Relaxed point defects in As2O3 (Fd-3m)

Each is one defect in a periodic cell, named by the atoms that it adds and removes. Nearby atoms may have rearranged, and its site needn't be the most stable one. Unless it was free, the lattice is the bulk crystal's, which may come from another functional.

Tc in place of one As atom (As31O48Tc, charge +4), loosely relaxed in r2SCAN+rVV10:
80
Lattice="0 10.9246 0 -10.9246 0 0 0 0 10.9246" pbc="T T T"
As -8.114 4.945 0.144
As -10.819 2.441 0.168
As -2.959 5.575 0.356
As -5.457 7.675 0.375
O -1.588 9.526 0.567
O -7.609 1.01 1.009
O -0.695 1.283 1.282
O -9.524 3.031 1.269
O -9.744 10.196 1.257
O -2.185 6.841 1.408
O -4.058 4.79 1.533
O -7.169 3.618 1.581
O -4.269 8.708 1.558
O -6.043 6.641 1.699
Tc -8.04 2.152 2.143
O -6.762 9.557 2.137
O -1.221 4.103 2.172
As -10.82 0.17 2.441
As -5.127 10.182 2.401
As -2.848 7.863 2.692
As -5.115 5.515 2.794
O -9.518 1.27 3.02
As -2.388 2.964 2.971
As -0.051 5.24 2.957
As -7.922 8.428 2.976
O -3.993 6.769 3.477
O -7.165 1.624 3.608
O -8.719 9.784 3.909
O -4.701 9.578 4.021
O -1.219 2.166 4.109
O -10.183 4.102 4.103
O -3.136 4.132 4.137
O -1.203 6.055 4.089
O -6.807 7.811 4.228
O -4.057 1.534 4.792
As -8.114 0.136 4.941
O -9.434 6.938 4.969
As -0.051 2.958 5.243
As -2.331 5.285 5.285
As -5.69 8.713 5.276
As -5.113 2.797 5.516
As -2.956 0.357 5.577
O -6.723 10.208 5.599
As -10.669 8.019 5.715
As -8.291 5.809 5.8
O -1.201 4.093 6.056
O -6.038 1.7 6.642
O -4.159 10.555 6.736
O -2.185 1.409 6.846
O -3.99 3.482 6.771
O -0.522 6.856 6.847
O -9.436 4.98 6.925
O -9.573 8.875 6.895
O -7.568 6.994 6.983
O -1.511 9.527 7.62
As -5.453 0.376 7.677
O -6.808 4.233 7.817
As -2.846 2.696 7.866
As -10.67 5.723 8.01
As -8.465 8.087 8.081
As -0.474 10.775 8.32
As -7.924 2.979 8.429
As -2.691 8.385 8.383
O -4.267 1.559 8.706
As -5.691 5.284 8.717
O -9.574 6.903 8.867
O -1.587 0.571 9.524
O -1.514 7.617 9.524
O -3.495 9.528 9.522
O -6.761 2.134 9.55
O -4.708 4.023 9.584
O -10.537 9.656 9.656
O -8.713 3.909 9.788
O -9.74 1.253 10.204
As -5.129 2.401 10.184
O -6.73 5.615 10.205
O -4.16 6.736 10.559
As -9.075 10.576 10.581
As -2.714 10.671 10.668
As -0.478 8.319 10.771

Tc in place of one As atom (As31O48Tc, charge +2), loosely relaxed in r2SCAN+rVV10:
80
Lattice="0 10.9246 0 -10.9246 0 0 0 0 10.9246" pbc="T T T"
As -8.453 0.191 0.146
As -10.752 2.469 0.146
As -2.894 5.721 0.285
As -5.186 8.031 0.279
O -1.231 9.681 0.401
O -6.84 4.093 0.804
O -0.712 1.277 1.202
O -9.64 10.226 1.204
O -2.062 6.911 1.372
O -3.995 8.861 1.367
O -7.842 1.244 1.512
O -9.705 3.092 1.511
O -4.005 4.987 1.502
O -5.928 6.925 1.497
As -0.347 10.573 1.83
O -1.264 4.003 2.17
O -6.913 9.685 2.163
As -2.833 8.083 2.504
As -5.125 5.802 2.661
Tc -8.852 2.089 2.817
As -5.918 0.056 2.913
As -10.894 5.008 2.908
As -2.53 2.99 2.981
As -7.931 8.413 2.961
O -3.942 6.981 3.386
O -9.896 1.038 3.537
O -7.256 0.858 4.023
O -10.079 3.674 4.018
O -1.41 2.116 4.108
O -3.174 4.195 4.145
O -1.002 5.861 4.088
O -6.729 7.763 4.126
O -8.808 9.525 4.093
O -5.064 9.939 4.085
O -4.233 1.576 4.909
O -9.347 6.698 4.892
As -2.259 5.28 5.247
As -5.647 8.673 5.234
As -0.226 2.732 5.299
As -8.198 10.702 5.293
As -3.087 0.348 5.577
As -10.573 7.844 5.565
As -5.303 2.72 5.8
As -8.196 5.631 5.778
O -1.169 4.049 6.021
O -6.879 9.759 6.011
O -9.497 8.717 6.738
O -2.214 1.421 6.755
O -0.45 6.75 6.765
O -4.178 10.466 6.776
O -6.074 1.521 6.911
O -4.078 3.413 6.933
O -9.39 4.857 6.894
O -7.497 6.852 6.912
O -1.394 9.522 7.441
O -6.781 4.138 7.846
As -5.294 0.301 7.975
As -2.914 2.545 7.989
As -10.608 5.637 7.961
As -8.366 8.017 7.968
As -0.233 10.69 8.155
As -2.525 8.384 8.253
As -7.943 2.984 8.585
As -5.632 5.285 8.631
O -4.053 1.365 8.783
O -9.543 6.879 8.764
O -1.348 0.576 9.337
O -10.338 9.578 9.334
O -1.377 7.642 9.443
O -3.274 9.528 9.439
O -6.825 2.176 9.776
O -8.75 4.109 9.767
O -4.874 4.109 9.78
O -6.81 6.05 9.772
O -9.591 1.342 10.305
O -4.054 6.86 10.425
As -0.085 8.337 10.422
As -2.584 10.817 10.425
As -5.665 2.972 10.917
As -7.954 5.268 10.91

Tc in place of one As atom (As31O48Tc, atomic moments summing to 1.8 μB), loosely relaxed in r2SCAN+rVV10:
80
Lattice="0 10.9246 0 -10.9246 0 0 0 0 10.9246" pbc="T T T"
As -8.486 0.102 0.098
As -10.782 2.462 0.136
As -2.997 5.615 0.32
As -5.313 7.902 0.31
O -1.449 9.491 0.493
O -7.015 3.854 0.78
O -7.535 1.182 1.179
O -9.667 3.343 1.235
O -0.604 1.335 1.33
O -9.596 10.311 1.324
O -2.163 6.822 1.373
O -4.115 8.753 1.363
O -6.03 6.798 1.546
O -4.1 4.889 1.55
O -1.337 4.083 2.145
O -6.852 9.55 2.117
Tc -8.456 2.371 2.358
As -10.779 0.146 2.46
As -2.902 8.033 2.486
As -5.175 5.735 2.728
As -5.776 10.824 2.797
As -0.076 5.159 2.855
As -2.502 2.977 2.976
As -7.957 8.405 2.973
O -9.661 1.246 3.336
O -4 6.928 3.4
O -7.003 0.772 3.854
O -10.168 3.948 3.939
O -4.959 9.802 4.04
O -1.333 2.148 4.078
O -1.136 5.984 4.064
O -8.788 9.589 4.057
O -3.177 4.161 4.161
O -6.773 7.75 4.165
O -4.096 1.548 4.887
O -9.392 6.831 4.911
As -8.077 10.872 5.102
As -0.072 2.862 5.151
As -2.278 5.272 5.267
As -5.665 8.669 5.256
As -2.994 0.32 5.615
As -10.621 7.935 5.634
As -5.171 2.726 5.731
As -8.216 5.755 5.757
O -6.863 9.831 5.94
O -1.132 4.071 5.973
O -4.17 10.456 6.738
O -2.158 1.372 6.822
O -6.03 1.547 6.794
O -9.393 4.906 6.831
O -0.487 6.765 6.763
O -9.563 8.777 6.83
O -3.998 3.398 6.925
O -7.534 6.937 6.939
O -1.445 9.49 7.543
O -6.77 4.162 7.746
As -5.311 0.314 7.899
As -10.625 5.634 7.931
As -2.9 2.485 8.03
As -8.449 8.038 8.039
As -2.589 8.345 8.34
As -0.299 10.641 8.332
As -7.956 2.974 8.404
As -5.664 5.254 8.671
O -4.115 1.366 8.751
O -9.565 6.829 8.774
O -1.448 0.495 9.488
O -1.446 7.549 9.486
O -10.446 9.494 9.491
O -3.388 9.487 9.483
O -6.852 2.124 9.553
O -8.789 4.06 9.585
O -4.96 4.042 9.81
O -6.864 5.934 9.833
O -9.595 1.329 10.304
O -4.172 6.738 10.455
As -0.301 8.336 10.639
As -2.604 10.636 10.634
As -5.779 2.799 10.832
As -8.085 5.104 10.872

Tc in place of one As atom (As31O48Tc, charge -2), loosely relaxed in r2SCAN+rVV10:
80
Lattice="0 10.9246 0 -10.9246 0 0 0 0 10.9246" pbc="T T T"
As -5.853 2.749 0.005
As -8.171 5.065 0.01
As -8.406 0.165 0.165
As -10.757 2.522 0.169
As -3.027 5.588 0.332
As -5.344 7.892 0.328
O -1.453 9.48 0.481
O -7.054 3.863 0.814
O -7.483 1.24 1.238
O -9.677 3.443 1.241
O -0.57 1.373 1.371
O -2.182 6.811 1.362
O -4.123 8.745 1.356
O -9.556 10.354 1.369
O -4.127 4.883 1.572
O -6.044 6.793 1.571
O -1.354 4.068 2.106
O -6.861 9.564 2.104
As -10.754 0.171 2.522
Tc -8.425 2.494 2.49
As -2.908 8.027 2.48
As -10.92 5.08 2.757
As -5.198 5.726 2.753
As -5.847 10.92 2.753
As -2.498 2.96 2.951
As -7.967 8.42 2.951
O -9.682 1.24 3.445
O -4 6.93 3.399
O -7.049 0.799 3.864
O -10.119 3.875 3.869
O -1.05 5.925 4.008
O -5.003 9.868 4.006
O -1.353 2.118 4.057
O -3.149 4.153 4.146
O -6.776 7.77 4.148
O -8.809 9.568 4.056
O -4.123 1.571 4.879
O -9.35 6.799 4.889
As -8.163 0.003 5.067
As -10.92 2.762 5.071
As -2.177 5.23 5.224
As -5.697 8.743 5.224
As -3.019 0.338 5.589
As -10.585 7.905 5.592
As -5.198 2.755 5.715
As -8.166 5.728 5.728
O -1.05 4.016 5.92
O -6.91 9.872 5.917
O -0.443 6.743 6.734
O -4.184 10.48 6.728
O -2.173 1.37 6.809
O -6.04 1.569 6.783
O -9.353 4.887 6.798
O -9.551 8.753 6.809
O -3.999 3.404 6.918
O -7.512 6.929 6.927
O -1.442 9.486 7.543
O -6.782 4.144 7.776
As -5.332 0.336 7.886
As -10.589 5.597 7.898
As -2.902 2.495 8.019
As -8.428 8.027 8.023
As -2.587 8.339 8.334
As -0.29 10.64 8.342
As -7.977 2.952 8.426
O -4.114 1.367 8.736
O -9.553 6.815 8.742
As -5.701 5.219 8.75
O -1.45 0.481 9.481
O -1.446 7.544 9.481
O -10.45 9.482 9.484
O -3.386 9.481 9.477
O -6.868 2.11 9.569
O -8.821 4.057 9.572
O -5.003 4.003 9.876
O -6.915 5.909 9.88
O -9.56 1.367 10.355
O -4.192 6.732 10.477
As -0.294 8.338 10.638
As -2.595 10.635 10.633

Tc in place of one As atom (As31O48Tc, charge -1, atomic moments summing to 1 μB), loosely relaxed in r2SCAN+rVV10:
80
Lattice="0 10.9246 0 -10.9246 0 0 0 0 10.9246" pbc="T T T"
As -8.44 0.155 0.154
As -10.772 2.522 0.154
As -3.01 5.611 0.319
As -5.323 7.906 0.322
O -1.459 9.485 0.482
O -7.063 3.897 0.806
O -9.704 3.447 1.217
O -7.535 1.196 1.281
O -9.601 10.319 1.324
O -0.58 1.379 1.364
O -2.171 6.818 1.369
O -4.117 8.753 1.366
O -4.115 4.888 1.552
O -6.035 6.796 1.553
O -1.369 4.079 2.113
O -6.858 9.541 2.119
As -10.766 0.16 2.488
Tc -8.462 2.456 2.453
As -2.906 8.028 2.487
As -5.19 5.726 2.734
As -0.046 5.115 2.767
As -5.827 10.871 2.78
As -2.5 2.962 2.962
As -7.957 8.39 2.965
O -9.64 1.202 3.391
O -4.001 6.917 3.396
O -7.02 0.766 3.889
O -10.123 3.905 3.858
O -1.083 5.944 4.02
O -4.979 9.825 4.019
O -1.325 2.143 4.06
O -8.794 9.549 4.06
O -3.16 4.148 4.155
O -6.766 7.738 4.157
O -4.106 1.554 4.891
O -9.368 6.801 4.9
As -0.016 2.824 5.094
As -8.128 10.878 5.089
As -2.216 5.248 5.231
As -5.678 8.697 5.235
As -3.005 0.322 5.612
As -10.597 7.914 5.608
As -5.19 2.73 5.727
As -8.188 5.726 5.738
O -1.069 4.045 5.934
O -6.89 9.827 5.935
O -0.458 6.751 6.746
O -4.17 10.464 6.746
O -2.162 1.377 6.815
O -6.031 1.551 6.804
O -9.372 4.889 6.813
O -9.546 8.757 6.811
O -4.001 3.401 6.918
O -7.518 6.916 6.927
O -1.448 9.486 7.535
O -6.769 4.143 7.766
As -5.31 0.319 7.906
As -10.605 5.615 7.915
As -2.901 2.495 8.023
As -8.428 8.028 8.022
As -2.588 8.339 8.336
As -0.301 10.642 8.335
As -7.96 2.955 8.427
As -5.689 5.239 8.711
O -4.11 1.374 8.751
O -9.55 6.819 8.752
O -1.456 0.485 9.478
O -1.444 7.547 9.483
O -10.45 9.488 9.475
O -3.394 9.481 9.476
O -6.86 2.139 9.603
O -8.81 4.072 9.557
O -6.901 5.932 9.843
O -4.982 4.037 9.856
O -9.562 1.379 10.344
O -4.181 6.744 10.463
As -0.295 8.349 10.635
As -2.602 10.636 10.628
As -5.824 2.818 10.91
As -8.157 5.106 10.88

Tc in place of one As atom (As31O48Tc, charge +1, atomic moments summing to 2.7 μB), loosely relaxed in r2SCAN+rVV10:
80
Lattice="0 10.9246 0 -10.9246 0 0 0 0 10.9246" pbc="T T T"
As -8.442 0.184 0.154
As -10.754 2.482 0.152
As -2.9 5.729 0.296
As -5.197 8.03 0.293
O -1.35 9.565 0.434
O -6.847 4.093 0.764
O -0.652 1.306 1.256
O -9.617 10.282 1.257
O -7.728 1.292 1.406
O -9.647 3.199 1.402
O -2.075 6.899 1.403
O -4.026 8.858 1.399
O -4.016 4.982 1.507
O -5.944 6.917 1.505
O -1.269 4.021 2.168
O -6.906 9.663 2.171
As -0.027 10.899 2.28
As -2.836 8.093 2.517
Tc -8.667 2.269 2.696
As -5.125 5.807 2.668
As -5.904 0.027 2.918
As -2.531 2.981 2.948
As -10.904 5.024 2.912
As -7.946 8.399 2.946
O -9.883 1.047 3.323
O -3.951 6.979 3.399
O -7.247 0.838 3.991
O -10.088 3.684 3.988
O -1.421 2.075 4.057
O -3.18 4.162 4.133
O -1.026 5.85 4.104
O -6.767 7.749 4.131
O -8.856 9.506 4.055
O -5.076 9.903 4.107
O -4.215 1.538 4.897
O -9.388 6.709 4.891
As -0.189 2.675 5.217
As -8.256 10.736 5.218
As -2.254 5.21 5.266
As -5.719 8.672 5.264
As -3.091 0.3 5.596
As -10.623 7.832 5.594
As -5.268 2.711 5.772
As -8.211 5.656 5.761
O -1.148 3.97 5.984
O -6.96 9.778 5.983
O -2.213 1.375 6.757
O -0.469 6.7 6.771
O -9.544 8.709 6.752
O -4.221 10.452 6.774
O -6.073 1.54 6.882
O -4.042 3.404 6.899
O -9.38 4.845 6.87
O -7.512 6.879 6.888
O -1.408 9.505 7.5
O -6.75 4.168 7.784
As -5.308 0.323 7.976
As -2.903 2.509 7.984
As -10.594 5.609 7.969
As -8.407 8.016 7.976
As -2.548 8.368 8.316
As -0.249 10.665 8.254
As -7.918 3.004 8.518
As -5.615 5.305 8.604
O -4.086 1.394 8.764
O -9.521 6.831 8.751
O -1.377 0.544 9.415
O -10.37 9.539 9.418
O -1.387 7.593 9.463
O -3.322 9.531 9.459
O -6.797 2.204 9.696
O -8.725 4.131 9.686
O -6.796 6.065 9.744
O -4.864 4.131 9.756
O -9.562 1.369 10.321
O -4.063 6.864 10.443
As -0.214 8.383 10.576
As -2.532 10.702 10.576
As -5.667 2.976 10.874
As -7.96 5.27 10.86

Tc in place of one As atom (As31O48Tc, charge +3, atomic moments summing to 0.9 μB), loosely relaxed in r2SCAN+rVV10:
80
Lattice="0 10.9246 0 -10.9246 0 0 0 0 10.9246" pbc="T T T"
As -10.784 2.457 0.182
As -8.052 4.852 0.301
As -2.947 5.557 0.366
As -5.512 7.586 0.36
O -1.602 9.528 0.563
O -7.543 0.95 0.945
O -9.742 10.198 1.25
O -0.662 1.306 1.303
O -9.489 3.065 1.271
O -7.097 3.608 1.442
O -2.19 6.839 1.411
O -4.027 4.758 1.547
O -4.294 8.664 1.529
O -6.044 6.582 1.721
Tc -8.034 2.077 2.072
O -6.775 9.494 2.063
O -1.19 4.106 2.18
As -5.165 10.154 2.342
As -10.783 0.184 2.453
As -2.886 7.887 2.668
As -5.091 5.48 2.807
As -2.353 2.957 2.968
As -0.029 5.251 2.971
As -7.968 8.468 3.001
O -9.488 1.274 3.056
O -3.984 6.756 3.474
O -7.095 1.446 3.602
O -8.693 9.838 3.908
O -4.71 9.598 3.962
O -1.187 2.173 4.117
O -10.158 4.117 4.118
O -3.106 4.127 4.132
O -1.19 6.056 4.097
O -6.829 7.847 4.236
As -8.05 0.304 4.847
O -4.024 1.546 4.766
O -9.438 6.951 4.991
As -0.027 2.973 5.256
As -2.32 5.289 5.288
As -5.705 8.777 5.256
As -5.086 2.809 5.482
As -2.946 0.365 5.565
O -6.693 10.263 5.591
As -10.68 8.036 5.724
As -8.282 5.83 5.821
O -1.188 4.102 6.058
O -6.039 1.725 6.585
O -4.164 10.562 6.697
O -2.19 1.412 6.846
O -3.981 3.482 6.758
O -0.534 6.857 6.847
O -9.44 5.001 6.939
O -9.606 8.884 6.919
O -7.591 7.017 7.011
As -5.511 0.363 7.59
O -1.523 9.535 7.623
O -6.828 4.242 7.845
As -2.885 2.674 7.889
As -10.682 5.732 8.025
As -8.495 8.111 8.105
As -0.476 10.778 8.326
As -2.699 8.39 8.385
As -7.966 3.007 8.465
O -4.292 1.534 8.667
As -5.703 5.261 8.775
O -9.609 6.924 8.875
O -1.601 0.571 9.525
O -6.775 2.07 9.492
O -1.526 7.622 9.531
O -3.515 9.524 9.518
O -4.714 3.966 9.602
O -10.556 9.658 9.656
O -8.693 3.911 9.837
O -9.742 1.251 10.202
As -5.168 2.346 10.156
O -6.7 5.602 10.255
O -4.165 6.691 10.565
As -9.062 10.589 10.589
As -2.729 10.664 10.659
As -0.478 8.326 10.773

Tc in place of one As atom (As31O48Tc, charge +4), loosely relaxed in HSE06:
80
Lattice="0 10.9246 0 -10.9246 0 0 0 0 10.9246" pbc="T T T"
As -8.132 4.938 0.139
As -10.81 2.431 0.176
As -2.968 5.579 0.363
As -5.451 7.684 0.389
O -1.59 9.529 0.561
O -7.595 1.034 1.031
O -9.751 10.202 1.243
O -0.687 1.284 1.284
O -9.528 3.025 1.277
O -2.195 6.841 1.411
O -4.06 4.81 1.543
O -7.213 3.613 1.614
O -4.267 8.689 1.569
O -6.035 6.646 1.701
Tc -8.045 2.156 2.141
O -6.739 9.55 2.143
O -1.236 4.106 2.174
As -10.806 0.179 2.43
As -5.11 10.161 2.402
As -2.853 7.859 2.693
As -5.116 5.525 2.796
O -9.516 1.277 3.016
As -2.391 2.97 2.971
As -0.067 5.235 2.954
As -7.899 8.43 2.971
O -3.994 6.77 3.478
O -7.207 1.673 3.594
O -8.7 9.785 3.895
O -4.695 9.584 4.022
O -1.231 2.176 4.106
O -10.209 4.102 4.096
O -3.134 4.134 4.135
O -1.215 6.045 4.083
O -6.794 7.832 4.229
O -4.06 1.544 4.813
As -8.132 0.124 4.943
O -9.428 6.92 4.968
As -0.062 2.961 5.232
As -2.335 5.282 5.279
As -5.688 8.738 5.275
As -5.116 2.796 5.53
As -2.966 0.365 5.582
O -6.738 10.214 5.588
As -10.66 8.003 5.702
As -8.283 5.799 5.79
O -1.212 4.088 6.042
O -6.033 1.699 6.649
O -4.169 10.573 6.732
O -2.194 1.413 6.844
O -3.993 3.479 6.774
O -0.502 6.845 6.834
O -9.429 4.978 6.909
O -9.561 8.846 6.874
O -7.572 6.981 6.969
O -1.506 9.533 7.631
As -5.447 0.391 7.691
O -6.798 4.228 7.838
As -2.853 2.694 7.864
As -10.66 5.712 7.992
As -8.46 8.074 8.064
As -0.475 10.775 8.336
As -7.904 2.971 8.436
As -2.678 8.392 8.389
O -4.264 1.569 8.693
As -5.694 5.276 8.745
O -9.562 6.886 8.832
O -1.591 0.562 9.531
O -6.739 2.135 9.548
O -1.506 7.634 9.53
O -3.482 9.525 9.524
O -4.699 4.019 9.589
O -10.542 9.661 9.66
O -8.699 3.892 9.79
O -9.752 1.243 10.205
As -5.115 2.401 10.166
O -6.741 5.593 10.217
O -4.171 6.73 10.573
As -9.085 10.578 10.578
As -2.714 10.665 10.666
As -0.473 8.335 10.772

Tc in place of one As atom (As31O48Tc, charge +3, atomic moments summing to 0.9 μB), loosely relaxed in HSE06:
80
Lattice="0 10.9246 0 -10.9246 0 0 0 0 10.9246" pbc="T T T"
As -10.792 2.448 0.18
As -8.057 4.826 0.317
As -2.949 5.556 0.382
As -5.502 7.573 0.384
O -1.615 9.528 0.557
O -7.57 0.952 0.948
O -9.767 10.2 1.233
O -0.662 1.303 1.302
O -9.497 3.041 1.265
O -2.195 6.839 1.413
O -7.125 3.593 1.455
O -4.295 8.644 1.532
O -4.021 4.778 1.571
O -6.03 6.577 1.742
Tc -8.051 2.062 2.059
O -6.756 9.49 2.061
O -1.195 4.113 2.184
As -5.15 10.149 2.323
As -10.79 0.182 2.445
As -2.894 7.881 2.663
As -5.086 5.483 2.827
O -9.495 1.268 3.038
As -2.352 2.974 2.978
As -0.036 5.251 2.971
As -7.953 8.483 2.996
O -3.983 6.762 3.48
O -7.123 1.459 3.589
O -4.703 9.607 3.942
O -8.677 9.856 3.879
O -1.192 2.185 4.116
O -10.179 4.115 4.111
O -3.092 4.139 4.14
O -1.186 6.054 4.097
O -6.817 7.882 4.23
As -8.053 0.319 4.822
O -4.018 1.572 4.782
O -9.429 6.944 5.002
As -5.705 8.816 5.244
As -0.032 2.977 5.25
As -2.304 5.291 5.289
As -5.084 2.828 5.485
As -2.947 0.383 5.562
O -6.693 10.294 5.555
As -10.66 8.028 5.731
As -8.275 5.837 5.829
O -1.183 4.102 6.052
O -6.029 1.744 6.579
O -4.167 10.585 6.681
O -2.194 1.416 6.845
O -3.982 3.482 6.764
O -0.515 6.856 6.85
O -9.43 5.009 6.936
O -9.59 8.866 6.918
O -7.582 7.018 7.011
As -5.503 0.387 7.576
O -1.528 9.532 7.628
As -2.895 2.666 7.886
O -6.819 4.234 7.879
As -10.662 5.736 8.02
As -8.481 8.103 8.099
As -0.493 10.772 8.334
As -2.693 8.383 8.382
As -7.956 3.001 8.479
O -4.297 1.534 8.648
As -5.707 5.247 8.813
O -9.591 6.922 8.859
O -1.616 0.558 9.528
O -6.761 2.063 9.486
O -1.527 7.63 9.53
O -3.501 9.514 9.514
O -4.709 3.944 9.607
O -10.577 9.66 9.657
O -8.68 3.884 9.854
O -9.769 1.239 10.195
As -5.158 2.327 10.151
O -6.698 5.562 10.289
O -4.167 6.677 10.583
As -9.094 10.579 10.572
As -2.739 10.656 10.656
As -0.492 8.336 10.769

Tc in place of one As atom (As31O48Tc, charge +2), loosely relaxed in HSE06:
80
Lattice="0 10.9246 0 -10.9246 0 0 0 0 10.9246" pbc="T T T"
As -8.457 0.192 0.161
As -10.744 2.463 0.162
As -2.911 5.716 0.279
As -5.193 8.014 0.274
O -1.232 9.682 0.383
O -6.84 4.095 0.785
O -0.707 1.259 1.19
O -9.658 10.224 1.19
O -4.005 8.84 1.35
O -2.079 6.902 1.353
O -7.858 1.238 1.528
O -9.707 3.073 1.529
O -4.014 4.989 1.496
O -5.931 6.918 1.491
As -0.355 10.563 1.815
O -1.25 4.002 2.176
O -6.921 9.691 2.171
As -2.844 8.071 2.477
As -5.121 5.809 2.652
Tc -8.86 2.076 2.834
As -5.94 0.061 2.919
As -10.88 4.989 2.917
As -2.514 2.995 2.984
As -7.929 8.422 2.972
O -3.943 6.981 3.362
O -9.897 1.034 3.528
O -7.272 0.843 4.031
O -10.088 3.657 4.027
O -1.404 2.127 4.11
O -3.153 4.195 4.141
O -0.988 5.843 4.087
O -6.729 7.782 4.128
O -8.8 9.526 4.102
O -5.083 9.948 4.083
O -4.215 1.578 4.92
O -9.346 6.713 4.905
As -2.242 5.272 5.241
As -5.654 8.689 5.231
As -0.225 2.733 5.3
As -8.195 10.701 5.297
As -3.079 0.353 5.583
As -10.57 7.848 5.573
As -5.278 2.719 5.81
As -8.2 5.653 5.791
O -1.161 4.048 6.019
O -6.879 9.764 6.014
O -9.505 8.718 6.747
O -2.21 1.416 6.76
O -0.442 6.754 6.764
O -4.173 10.476 6.771
O -6.046 1.527 6.913
O -4.06 3.402 6.938
O -9.389 4.883 6.897
O -7.516 6.869 6.92
O -1.395 9.526 7.448
O -6.784 4.138 7.847
As -5.278 0.307 7.971
As -2.905 2.535 7.992
As -10.607 5.648 7.96
As -8.383 8.025 7.976
As -0.24 10.686 8.158
As -2.521 8.394 8.255
As -7.939 2.988 8.588
As -5.64 5.279 8.634
O -4.04 1.361 8.776
O -9.553 6.887 8.762
O -1.348 0.569 9.339
O -10.349 9.578 9.334
O -1.374 7.654 9.434
O -3.265 9.536 9.435
O -6.825 2.185 9.768
O -8.742 4.108 9.761
O -4.885 4.107 9.774
O -6.813 6.042 9.767
O -9.584 1.345 10.325
O -4.067 6.848 10.42
As -0.094 8.344 10.419
As -2.577 10.813 10.424
As -5.676 2.979 10.908
As -7.949 5.26 10.901

Tc in place of one As atom (As31O48Tc, charge +1, atomic moments summing to 2.7 μB), relaxed in HSE06:
80
Lattice="0 10.9246 0 -10.9246 0 0 0 0 10.9246" pbc="T T T"
As -8.446 0.182 0.167
As -10.746 2.478 0.164
As -2.919 5.715 0.293
As -5.207 8.009 0.289
O -1.35 9.573 0.424
O -6.854 4.083 0.75
O -0.636 1.301 1.254
O -9.622 10.29 1.256
O -7.733 1.289 1.415
O -9.644 3.197 1.412
O -2.097 6.887 1.38
O -4.036 8.829 1.377
O -4.03 4.979 1.503
O -5.95 6.903 1.5
O -1.263 4.016 2.168
O -6.909 9.67 2.167
As -0.024 10.901 2.28
As -2.846 8.08 2.489
Tc -8.676 2.258 2.696
As -5.125 5.808 2.663
As -5.918 0.032 2.917
As -2.515 2.978 2.949
As -10.9 5.009 2.914
As -7.948 8.416 2.945
O -9.884 1.046 3.323
O -3.954 6.976 3.369
O -7.245 0.829 3.99
O -10.1 3.681 3.987
O -1.412 2.087 4.061
O -3.15 4.157 4.133
O -1.022 5.835 4.096
O -6.77 7.779 4.129
O -8.841 9.515 4.059
O -5.091 9.907 4.096
O -4.204 1.543 4.906
O -9.38 6.72 4.901
As -0.18 2.68 5.208
As -8.247 10.747 5.208
As -2.235 5.206 5.264
As -5.721 8.692 5.263
As -3.088 0.31 5.599
As -10.612 7.834 5.599
As -5.25 2.71 5.781
As -8.211 5.674 5.773
O -1.131 3.97 5.979
O -6.957 9.794 5.979
O -2.215 1.374 6.762
O -0.454 6.709 6.773
O -9.548 8.707 6.761
O -4.212 10.467 6.774
O -6.052 1.541 6.88
O -4.029 3.392 6.902
O -9.378 4.869 6.873
O -7.529 6.893 6.896
O -1.41 9.51 7.514
O -6.756 4.162 7.803
As -5.298 0.328 7.972
As -2.898 2.503 7.984
As -10.59 5.62 7.968
As -8.418 8.021 7.982
As -2.543 8.376 8.322
As -0.258 10.664 8.257
As -7.92 3 8.525
As -5.624 5.296 8.616
O -4.081 1.393 8.753
O -9.526 6.837 8.753
O -1.372 0.542 9.421
O -10.381 9.549 9.421
O -1.386 7.611 9.465
O -3.31 9.534 9.463
O -6.804 2.2 9.695
O -8.725 4.122 9.686
O -4.883 4.121 9.76
O -6.804 6.045 9.751
O -9.565 1.36 10.343
O -4.08 6.845 10.44
As -0.219 8.392 10.573
As -2.531 10.704 10.57
As -5.681 2.967 10.87
As -7.965 5.253 10.858

Tc in place of one As atom (As31O48Tc, atomic moments summing to 1.8 μB), relaxed in HSE06:
80
Lattice="0 10.9246 0 -10.9246 0 0 0 0 10.9246" pbc="T T T"
As -8.486 0.102 0.1
As -10.775 2.464 0.143
As -3 5.621 0.316
As -5.307 7.902 0.31
O -1.44 9.499 0.491
O -7.01 3.857 0.764
O -7.555 1.183 1.179
O -9.658 3.324 1.24
O -0.588 1.338 1.334
O -9.593 10.323 1.326
O -2.175 6.822 1.37
O -4.116 8.743 1.364
O -4.101 4.899 1.54
O -6.02 6.8 1.538
O -6.853 9.552 2.13
O -1.338 4.084 2.154
Tc -8.45 2.37 2.352
As -10.769 0.152 2.462
As -2.907 8.027 2.48
As -5.176 5.734 2.711
As -5.781 10.822 2.799
As -0.084 5.156 2.858
As -2.495 2.981 2.979
As -7.956 8.411 2.975
O -9.649 1.253 3.313
O -4.006 6.921 3.377
O -6.999 0.762 3.859
O -10.182 3.954 3.943
O -4.97 9.801 4.035
O -1.333 2.159 4.079
O -1.137 5.975 4.064
O -8.776 9.59 4.059
O -3.166 4.158 4.158
O -6.777 7.758 4.158
O -4.097 1.541 4.899
O -9.4 6.83 4.918
As -0.078 2.866 5.147
As -8.075 10.87 5.098
As -5.674 8.673 5.243
As -2.272 5.262 5.261
As -2.997 0.317 5.621
As -10.624 7.932 5.637
As -5.174 2.713 5.733
As -8.23 5.754 5.754
O -6.867 9.828 5.927
O -1.133 4.068 5.968
O -4.166 10.461 6.743
O -2.172 1.371 6.821
O -6.019 1.539 6.798
O -9.4 4.917 6.829
O -0.477 6.77 6.768
O -9.563 8.763 6.829
O -4.004 3.379 6.92
O -7.557 6.931 6.932
O -1.439 9.496 7.567
O -6.776 4.159 7.759
As -5.305 0.31 7.899
As -10.625 5.638 7.93
As -2.905 2.481 8.026
As -8.452 8.034 8.034
As -0.296 10.644 8.347
As -7.957 2.974 8.41
As -2.58 8.352 8.351
O -4.115 1.365 8.741
As -5.675 5.245 8.676
O -9.563 6.829 8.762
O -1.44 0.492 9.497
O -1.44 7.569 9.494
O -10.449 9.5 9.499
O -3.366 9.493 9.491
O -6.854 2.131 9.552
O -8.779 4.06 9.585
O -4.974 4.037 9.806
O -6.869 5.927 9.83
O -9.593 1.329 10.32
O -4.169 6.744 10.462
As -0.298 8.348 10.642
As -2.59 10.639 10.638
As -5.786 2.799 10.825
As -8.082 5.1 10.867
